Relaxed structures from a DFT study of Cl substituting for Sc at the coincidence interface of Al3Sc(111) with Ti(0001)

They can include metastable forms and reference structures, such as a clean host or a free molecule. Learned potentials proposed many of the starting structures, and made any amorphous part.

A periodic cell (Al54ClSc17Ti48), relaxed in r2SCAN with the first 24 atoms held:
120
Lattice="8.6688 5.0049 0 -8.6688 5.0049 0 -2.8896 1.6683 23.6332" pbc="T T T"
Ti -2.883 1.686 19.965
Ti -1.45 4.169 19.965
Ti -8.686 6.691 19.965
Ti -5.773 6.691 19.965
Ti -2.906 6.691 19.965
Ti 0.006 6.691 19.965
Ti 2.873 6.691 19.965
Ti -4.34 9.174 19.965
Ti 1.44 9.174 19.965
Ti -4.34 4.182 20.167
Ti 1.44 4.182 20.167
Ti -1.45 9.187 20.167
Al -2.848 3.321 22.355
Al -0.052 3.321 22.355
Al -10.119 5.904 22.355
Al -4.34 5.904 22.355
Al 1.44 5.904 22.355
Al -5.738 8.326 22.355
Al -2.941 8.326 22.355
Al 0.041 8.326 22.355
Al 2.838 8.326 22.355
Sc -7.229 5.851 22.47
Sc -1.45 5.851 22.47
Sc 4.329 5.851 22.47
Al 1.44 2.492 1.129
Al -8.657 5.026 1.13
Al -5.802 5.027 1.129
Al -2.879 5.026 1.125
Al -0.022 5.026 1.124
Al 2.9 5.025 1.126
Al 5.758 5.026 1.124
Al -1.449 7.497 1.123
Al 4.329 7.497 1.123
Sc -1.451 2.513 1.153
Sc -4.339 7.518 1.154
Sc 1.44 7.517 1.153
Al -1.449 0.85 3.524
Al -5.788 3.347 3.524
Al -2.893 3.346 3.521
Al -0.007 3.345 3.524
Al 2.888 3.345 3.524
Sc -1.45 5.85 3.495
Sc 4.33 5.85 3.495
Sc -7.229 5.85 3.519
Al -4.34 5.854 3.524
Al 1.44 5.853 3.52
Al -2.896 8.352 3.521
Al 0 8.351 3.524
Al -2.889 1.682 5.876
Al -0.005 1.681 5.906
Al -7.228 4.181 5.906
Sc -4.341 4.185 5.902
Al -1.449 4.178 5.876
Sc 1.441 4.179 5.902
Al 4.331 4.177 5.876
Al -5.782 6.686 5.906
Al -2.898 6.688 5.876
Al 0 6.687 5.877
Al 2.881 6.688 5.876
Sc -1.445 9.19 5.902
Sc -1.463 2.524 8.239
Sc -4.321 7.529 8.239
Sc 1.442 7.503 8.239
Al -4.351 2.54 8.261
Al -2.92 5.017 8.261
Al 0.011 4.994 8.261
Al 2.873 4.993 8.261
Al 5.805 5.016 8.261
Al -1.435 7.545 8.261
Al 1.442 2.491 8.367
Al -8.649 5.03 8.366
Al -5.804 5.03 8.368
Sc -1.447 5.853 10.536
Sc 4.333 5.853 10.534
Al -5.762 3.336 10.637
Al -2.98 3.399 10.65
Al -0.005 3.373 10.639
Al 2.89 3.373 10.638
Al -4.316 5.842 10.638
Al 1.442 5.752 10.649
Al 7.201 5.843 10.638
Al -0.022 8.342 10.639
Al -2.805 8.405 10.648
Cl -7.225 5.854 11.418
Ti -1.542 2.568 12.864
Ti 1.442 7.412 12.863
Ti -4.244 7.573 12.863
Ti -4.378 2.542 13.023
Ti -2.937 5.039 13.024
Ti 0.001 4.968 13.024
Ti 2.883 4.967 13.022
Ti -1.407 7.548 13.024
Ti -2.848 10.043 13.024
Ti -5.723 4.982 13.054
Ti -7.227 7.589 13.055
Ti -0.061 9.988 13.053
Ti -8.71 6.709 15.218
Ti -5.744 6.709 15.218
Ti 1.442 9.144 15.219
Ti -2.881 1.689 15.273
Ti -1.447 4.168 15.271
Ti -2.905 6.695 15.271
Ti 0.01 6.694 15.272
Ti 2.873 6.695 15.271
Ti -4.336 9.173 15.271
Ti -4.331 4.181 15.376
Ti 1.442 4.192 15.376
Ti -1.453 9.187 15.377
Ti -1.443 2.508 17.629
Ti -4.347 7.513 17.629
Ti 1.439 7.525 17.629
Ti -4.337 2.542 17.744
Ti -5.757 5 17.738
Ti -2.916 4.998 17.743
Ti 0.021 5.004 17.745
Ti 2.859 5.005 17.743
Ti -7.23 7.548 17.737
Ti -1.454 7.547 17.744
Ti -2.873 10.002 17.744
Ti -0.031 10.005 17.737

A slab (Al54ClSc17Ti48, net moment 11.9 μB), relaxed in r2SCAN with the first 24 atoms held:
120
Lattice="8.6688 5.0049 0 -8.6688 5.0049 0 0 0 34.34" pbc="T T F"
Ti -2.883 1.686 13.433
Ti -0.016 1.686 13.433
Ti 2.897 1.686 13.433
Ti -1.449 4.169 13.433
Ti 4.33 4.169 13.433
Ti -2.906 6.691 13.433
Ti 0.007 6.691 13.433
Ti 2.873 6.691 13.433
Ti 1.44 9.174 13.433
Ti -4.339 4.182 13.634
Ti 1.44 4.182 13.634
Ti 7.22 4.182 13.634
Al -1.449 0.899 15.823
Al -2.848 3.321 15.823
Al -0.051 3.321 15.823
Al 2.932 3.321 15.823
Al 5.728 3.321 15.823
Al -4.339 5.904 15.823
Al 1.44 5.904 15.823
Al 0.042 8.326 15.823
Al 2.839 8.326 15.823
Sc 1.44 0.845 15.938
Sc -1.449 5.85 15.938
Sc 4.33 5.85 15.938
Cl 1.441 0.844 4.621
Ti 1.441 2.556 6.449
Ti -5.746 4.993 6.448
Ti 8.627 4.992 6.448
Ti -4.355 2.517 6.549
Ti -1.498 2.54 6.536
Ti 4.38 2.539 6.536
Ti -2.906 5.026 6.549
Ti -0.008 4.997 6.549
Ti 2.889 4.997 6.549
Ti 5.788 5.026 6.549
Ti -1.432 7.522 6.549
Ti 1.441 7.46 6.536
Ti 0.003 1.675 8.679
Ti 2.879 1.675 8.68
Ti -7.228 4.188 8.68
Ti -2.902 1.683 8.753
Ti -4.355 4.191 8.773
Ti -1.457 4.185 8.754
Ti 1.44 4.163 8.774
Ti 4.338 4.185 8.753
Ti 7.236 4.191 8.773
Ti -2.885 6.688 8.753
Ti -0.005 6.674 8.753
Ti 2.886 6.674 8.753
Ti -1.439 2.506 11.133
Ti 4.321 2.507 11.133
Ti 1.441 7.528 11.133
Ti -4.336 2.549 11.22
Ti 1.441 2.543 11.197
Ti -5.756 4.999 11.197
Ti -2.924 4.994 11.22
Ti 0.029 4.998 11.22
Ti 2.853 4.998 11.22
Ti 5.806 4.994 11.22
Ti 8.638 4.999 11.196
Ti -1.451 7.554 11.22
Al -2.877 1.692 18.223
Al -0.022 1.691 18.225
Al 2.903 1.692 18.222
Sc -4.34 4.183 18.249
Al -1.45 4.161 18.223
Sc 1.44 4.183 18.249
Al 4.33 4.16 18.22
Sc 7.219 4.183 18.249
Al -2.911 6.696 18.223
Al 0.013 6.697 18.222
Al 2.868 6.696 18.223
Al 1.439 9.165 18.221
Al -0.009 0.014 20.618
Al -4.34 2.521 20.617
Sc -1.451 2.518 20.596
Al 1.438 2.521 20.618
Sc 4.328 2.517 20.59
Al -5.784 5.019 20.615
Al -2.897 5.018 20.617
Al -0.005 5.019 20.617
Al 2.881 5.019 20.616
Al 5.775 5.02 20.617
Al -1.45 7.526 20.615
Sc 1.439 7.522 20.59
Al -1.452 0.854 22.983
Sc 1.432 0.856 22.987
Al 2.879 3.35 22.97
Al -5.782 3.351 22.966
Al -2.894 3.353 22.983
Al -0.009 3.352 22.982
Al 5.77 3.359 22.968
Al -4.337 5.854 22.969
Sc -1.453 5.851 22.988
Al 1.433 5.855 22.968
Sc 4.332 5.86 22.988
Al -0.005 8.364 22.968
Sc -4.357 4.198 25.298
Sc 1.447 4.199 25.298
Sc 7.215 4.176 25.299
Al 2.85 1.679 25.367
Al -7.241 4.222 25.362
Al 4.331 4.222 25.363
Al -2.88 6.674 25.364
Al -0.03 6.673 25.363
Al 2.908 6.686 25.364
Al -2.874 1.703 25.478
Al -0.035 1.703 25.475
Al -1.454 4.161 25.478
Al 1.47 2.455 27.72
Sc 4.323 2.528 27.658
Al -8.599 5.036 27.716
Al 5.686 5.032 27.719
Al -2.861 5.097 27.721
Al -0.052 5.097 27.717
Sc 1.433 7.533 27.655
Al 4.285 7.46 27.719
Al -5.789 5.029 27.825
Al 2.875 5.029 27.827
Al -1.455 7.536 27.826

A slab (Al54ClSc17Ti48, net moment 13.1 μB), relaxed in r2SCAN with the first 24 atoms held:
120
Lattice="8.6688 5.0049 0 -8.6688 5.0049 0 0 0 34.34" pbc="T T F"
Ti -2.883 1.686 13.433
Ti -0.016 1.686 13.433
Ti 2.897 1.686 13.433
Ti -1.449 4.169 13.433
Ti 4.33 4.169 13.433
Ti -2.906 6.691 13.433
Ti 0.007 6.691 13.433
Ti 2.873 6.691 13.433
Ti 1.44 9.174 13.433
Ti -4.339 4.182 13.634
Ti 1.44 4.182 13.634
Ti 7.22 4.182 13.634
Al -1.449 0.899 15.823
Al -2.848 3.321 15.823
Al -0.051 3.321 15.823
Al 2.932 3.321 15.823
Al 5.728 3.321 15.823
Al -4.339 5.904 15.823
Al 1.44 5.904 15.823
Al 0.042 8.326 15.823
Al 2.839 8.326 15.823
Sc 1.44 0.845 15.938
Sc -1.449 5.85 15.938
Sc 4.33 5.85 15.938
Ti -0.008 0.007 6.525
Ti -4.338 2.518 6.525
Ti -1.449 2.512 6.497
Ti 1.441 2.518 6.525
Ti 4.33 2.512 6.497
Ti -5.779 5.012 6.526
Ti -2.898 5.012 6.525
Ti 0 5.012 6.525
Ti 2.881 5.012 6.525
Ti 5.779 5.012 6.526
Ti -1.449 7.523 6.525
Ti 1.441 7.517 6.497
Ti -2.892 1.68 8.726
Ti -0.006 1.68 8.725
Ti 2.887 1.68 8.726
Ti -7.228 4.178 8.726
Ti -1.449 4.178 8.726
Ti 4.33 4.178 8.726
Ti -2.895 6.685 8.725
Ti -0.002 6.685 8.726
Ti 2.884 6.685 8.725
Ti -4.339 4.182 8.771
Ti 1.44 4.182 8.771
Ti 7.22 4.182 8.771
Ti -1.449 2.512 11.129
Ti 4.331 2.512 11.13
Ti 1.441 7.517 11.13
Ti -4.338 2.548 11.215
Ti 1.441 2.548 11.215
Ti -5.752 4.996 11.216
Ti -2.924 4.996 11.216
Ti 0.027 4.997 11.216
Ti 2.855 4.996 11.216
Ti 5.806 4.997 11.216
Ti 8.634 4.997 11.215
Ti -1.448 7.553 11.215
Al -2.876 1.692 18.224
Al -0.02 1.69 18.226
Al 2.903 1.692 18.219
Al -1.45 4.16 18.224
Sc 1.442 4.184 18.249
Al 4.33 4.16 18.218
Al -2.911 6.694 18.222
Al 0.012 6.696 18.221
Al 2.869 6.695 18.222
Al 1.439 9.165 18.218
Sc -4.339 4.183 18.25
Sc 7.218 4.181 18.25
Al -0.011 0.013 20.614
Al -4.339 2.523 20.619
Sc -1.45 2.517 20.604
Al 1.438 2.522 20.612
Sc 4.327 2.517 20.587
Al -5.783 5.018 20.608
Al -2.898 5.016 20.619
Al -0.006 5.019 20.615
Al 2.882 5.022 20.616
Al 5.774 5.019 20.614
Al -1.453 7.524 20.617
Sc 1.438 7.523 20.587
Al -1.445 0.843 22.986
Sc 1.435 0.854 22.965
Al -5.778 3.356 22.963
Al -2.892 3.351 22.999
Al 0.003 3.352 22.985
Al 2.884 3.352 22.965
Al 5.769 3.354 22.967
Al -4.34 5.848 22.965
Sc -1.456 5.84 22.988
Al 1.435 5.859 22.965
Sc 4.34 5.869 22.988
Al -0.004 8.358 22.964
Al 2.84 1.681 25.347
Al -7.248 4.229 25.343
Sc -4.363 4.203 25.322
Sc 1.461 4.207 25.303
Al 4.334 4.215 25.338
Al -2.904 6.683 25.32
Al -0.022 6.675 25.337
Al 2.889 6.702 25.321
Sc -1.456 9.164 25.307
Al -0.029 1.701 25.44
Al -2.873 1.706 25.514
Al -1.455 4.159 25.51
Sc 4.309 2.515 27.626
Sc 1.436 7.551 27.624
Al 0.054 0.04 27.7
Al 1.451 2.463 27.706
Al 5.687 4.955 27.663
Al 0.02 5.13 27.661
Al -5.836 5.052 27.756
Al -2.867 5.102 27.757
Al 2.904 5.064 27.834
Al -1.473 7.494 27.833
Al 4.279 7.464 27.758
Cl -2.872 3.348 29.339

A slab (Al54ClSc17Ti48, net moment 13.1 μB), relaxed in r2SCAN with the first 24 atoms held:
120
Lattice="8.6688 5.0049 0 -8.6688 5.0049 0 0 0 34.34" pbc="T T F"
Ti -2.883 1.686 13.433
Ti -0.016 1.686 13.433
Ti 2.897 1.686 13.433
Ti -1.449 4.169 13.433
Ti 4.33 4.169 13.433
Ti -2.906 6.691 13.433
Ti 0.007 6.691 13.433
Ti 2.873 6.691 13.433
Ti 1.44 9.174 13.433
Ti -4.339 4.182 13.634
Ti 1.44 4.182 13.634
Ti 7.22 4.182 13.634
Al -1.449 0.899 15.823
Al -2.848 3.321 15.823
Al -0.051 3.321 15.823
Al 2.932 3.321 15.823
Al 5.728 3.321 15.823
Al -4.339 5.904 15.823
Al 1.44 5.904 15.823
Al 0.042 8.326 15.823
Al 2.839 8.326 15.823
Sc 1.44 0.845 15.938
Sc -1.449 5.85 15.938
Sc 4.33 5.85 15.938
Ti -0.008 0.008 6.525
Ti -4.338 2.518 6.524
Ti -1.449 2.513 6.497
Ti 1.441 2.519 6.524
Ti 4.33 2.513 6.497
Ti -5.779 5.013 6.526
Ti -2.898 5.013 6.525
Ti 0 5.013 6.525
Ti 2.881 5.013 6.525
Ti 5.779 5.013 6.525
Ti -1.449 7.524 6.524
Ti 1.441 7.518 6.497
Ti -2.892 1.681 8.726
Ti -0.006 1.68 8.725
Ti 2.887 1.681 8.726
Ti -7.228 4.179 8.727
Ti -1.449 4.179 8.726
Ti 4.33 4.179 8.726
Ti -2.895 6.686 8.725
Ti -0.002 6.686 8.726
Ti 2.884 6.685 8.725
Ti -4.339 4.182 8.771
Ti 1.44 4.183 8.771
Ti 7.22 4.183 8.771
Ti -1.448 2.512 11.13
Ti 4.331 2.512 11.13
Ti 1.441 7.517 11.13
Ti -4.338 2.548 11.215
Ti 1.441 2.548 11.215
Ti -5.752 4.996 11.216
Ti -2.924 4.996 11.216
Ti 0.027 4.997 11.216
Ti 2.855 4.996 11.216
Ti 5.806 4.997 11.216
Ti 8.634 4.997 11.216
Ti -1.448 7.554 11.215
Al -2.878 1.69 18.226
Al -0.021 1.69 18.227
Al 2.901 1.691 18.222
Sc -4.339 4.184 18.25
Al -1.45 4.159 18.223
Sc 1.44 4.183 18.25
Al 4.329 4.159 18.218
Al -2.91 6.695 18.224
Al 0.011 6.696 18.223
Al 2.869 6.695 18.223
Al 1.44 9.164 18.218
Sc 7.219 4.18 18.251
Al -0.007 0.014 20.615
Al -4.34 2.523 20.617
Sc -1.451 2.514 20.605
Al 1.437 2.523 20.617
Sc 4.326 2.518 20.588
Al -5.783 5.02 20.614
Al -2.897 5.017 20.615
Al -0.007 5.018 20.614
Al 2.88 5.02 20.614
Al 5.772 5.019 20.615
Al -1.451 7.527 20.616
Sc 1.44 7.523 20.589
Sc 1.435 0.857 22.979
Al -5.78 3.352 22.97
Al -2.894 3.351 22.994
Al -0.011 3.35 22.993
Al 2.876 3.351 22.973
Al 5.763 3.356 22.971
Al -4.336 5.848 22.963
Sc -1.453 5.85 22.982
Al 1.431 5.849 22.962
Al 7.216 5.842 22.984
Sc 4.328 5.863 22.98
Al 0.002 8.36 22.971
Al 2.874 1.674 25.347
Sc -4.34 4.188 25.32
Sc 1.429 4.188 25.32
Sc 7.214 4.171 25.304
Al -2.887 6.693 25.328
Al -0.024 6.691 25.328
Al 2.883 6.68 25.345
Al -7.233 4.233 25.358
Al 4.322 4.233 25.358
Al -2.865 1.699 25.482
Al -0.045 1.698 25.478
Al -1.453 4.184 25.456
Sc 4.33 2.529 27.64
Sc 1.423 7.534 27.64
Al 1.517 2.409 27.672
Al -8.593 5.028 27.712
Al 5.677 5.022 27.713
Al -2.936 5.118 27.741
Al 0.02 5.115 27.738
Al 4.236 7.412 27.67
Al -1.458 7.537 27.777
Al -5.77 5.018 27.851
Al 2.854 5.016 27.856
Cl -1.463 4.017 29.232
